Relaxed structures from a DFT study of gaseous Sn(SiMe3)Cl3; name: trichloro(trimethylsilyl)tin

They can include metastable forms and fragments. An ion may have rearranged or come apart. Learned potentials proposed many of the starting structures.

The neutral form of Sn(SiMe3)Cl3 (3 C, 3 Cl, 9 H, 1 Si and 1 Sn atoms, singlet), relaxed in ωB97X-D3(BJ):
17
pbc="F F F"
Sn -0.532 -1.599 1.397
C -1.095 1.654 0.138
Si 0.087 0.259 -0.223
C 1.86 0.688 0.154
C -0.142 -0.471 -1.922
H -2.139 1.334 -0.001
H -0.903 2.5 -0.542
H -0.98 2.014 1.172
H 1.973 1.023 1.197
H 2.52 -0.179 -0.002
H 2.203 1.501 -0.506
H 0.502 -1.352 -2.063
H -1.187 -0.778 -2.084
H 0.119 0.272 -2.693
Cl 0.558 -3.601 0.981
Cl -2.784 -2.144 1.381
Cl -0.061 -1.122 3.615

The cation of Sn(SiMe3)Cl3 (3 C, 3 Cl, 9 H, 1 Si and 1 Sn atoms, charge +1, doublet), relaxed in ωB97X-D3(BJ):
17
pbc="F F F"
Sn 0.173 -2.045 0.944
C -1.379 1.135 0.857
Si -0.04 0.497 -0.232
C 1.685 1.052 0.086
C -0.482 -0.058 -1.929
H -2.303 0.545 0.768
H -1.61 2.167 0.528
H -1.069 1.184 1.911
H 1.915 1.1 1.16
H 2.426 0.42 -0.426
H 1.783 2.077 -0.322
H 0.315 -0.659 -2.391
H -1.43 -0.617 -1.949
H -0.617 0.849 -2.549
Cl 1.812 -3.091 -0.217
Cl -1.884 -2.949 0.657
Cl 0.702 -1.609 3.103

The anion of Sn(SiMe3)Cl3 (3 C, 3 Cl, 9 H, 1 Si and 1 Sn atoms, charge -1, doublet), relaxed in ωB97X-D3(BJ):
17
pbc="F F F"
Sn -0.587 -1.763 1.537
C -1.064 1.59 0.24
Si 0.032 0.102 -0.089
C 1.835 0.559 0.171
C -0.229 -0.515 -1.844
H -2.123 1.315 0.111
H -0.829 2.422 -0.446
H -0.927 1.939 1.276
H 1.992 0.901 1.207
H 2.476 -0.32 0.002
H 2.149 1.363 -0.517
H 0.397 -1.403 -2.028
H -1.281 -0.805 -1.99
H 0.03 0.26 -2.585
Cl 1.132 -3.361 0.607
Cl -2.991 -1.869 0.767
Cl -0.011 -0.417 3.583

The neutral form of Sn(SiMe3)Cl2 (3 C, 2 Cl, 9 H, 1 Si and 1 Sn atoms, doublet), relaxed in ωB97X-D3(BJ):
16
pbc="F F F"
Sn -2.012 -0.303 -1.461
C 0.5 -1.45 0.733
Si 0.082 0.213 0.003
C 1.407 0.857 -1.139
C -0.455 1.454 1.286
H 1.382 -1.364 1.39
H -0.342 -1.837 1.326
H 0.725 -2.178 -0.061
H 1.612 0.133 -1.943
H 2.344 1.02 -0.58
H 1.115 1.813 -1.6
H 0.368 1.65 1.993
H -0.744 2.412 0.826
H -1.314 1.071 1.859
Cl -1.252 -2.13 -2.743
Cl -3.417 -1.36 0.112

The cation of Sn(SiMe3)Cl2 (3 C, 2 Cl, 9 H, 1 Si and 1 Sn atoms, charge +1, singlet), relaxed in ωB97X-D3(BJ):
16
pbc="F F F"
Sn -1.834 -0.737 -1.194
C 0.89 -1.475 0.886
Si 0.266 0.116 0.186
C 1.288 0.859 -1.163
C -0.528 1.292 1.366
H 1.806 -1.25 1.46
H 0.175 -1.942 1.58
H 1.163 -2.198 0.103
H 1.566 0.122 -1.932
H 2.224 1.226 -0.705
H 0.798 1.72 -1.641
H 0.265 1.724 2.001
H -1.03 2.124 0.851
H -1.249 0.793 2.031
Cl -1.819 -2.332 -2.8
Cl -3.98 -0.042 -1.029

The anion of Sn(SiMe3)Cl2 (3 C, 2 Cl, 9 H, 1 Si and 1 Sn atoms, charge -1, singlet), relaxed in ωB97X-D3(BJ):
16
pbc="F F F"
Sn -2.192 -0.192 -1.623
C 0.47 -1.426 0.701
Si -0.098 0.171 -0.121
C 1.371 0.842 -1.115
C -0.44 1.422 1.264
H 1.358 -1.262 1.338
H -0.343 -1.838 1.318
H 0.715 -2.175 -0.069
H 1.622 0.143 -1.929
H 2.267 0.97 -0.481
H 1.134 1.819 -1.571
H 0.439 1.555 1.919
H -0.713 2.409 0.855
H -1.281 1.07 1.884
Cl -1.04 -2.14 -2.656
Cl -3.27 -1.369 0.285
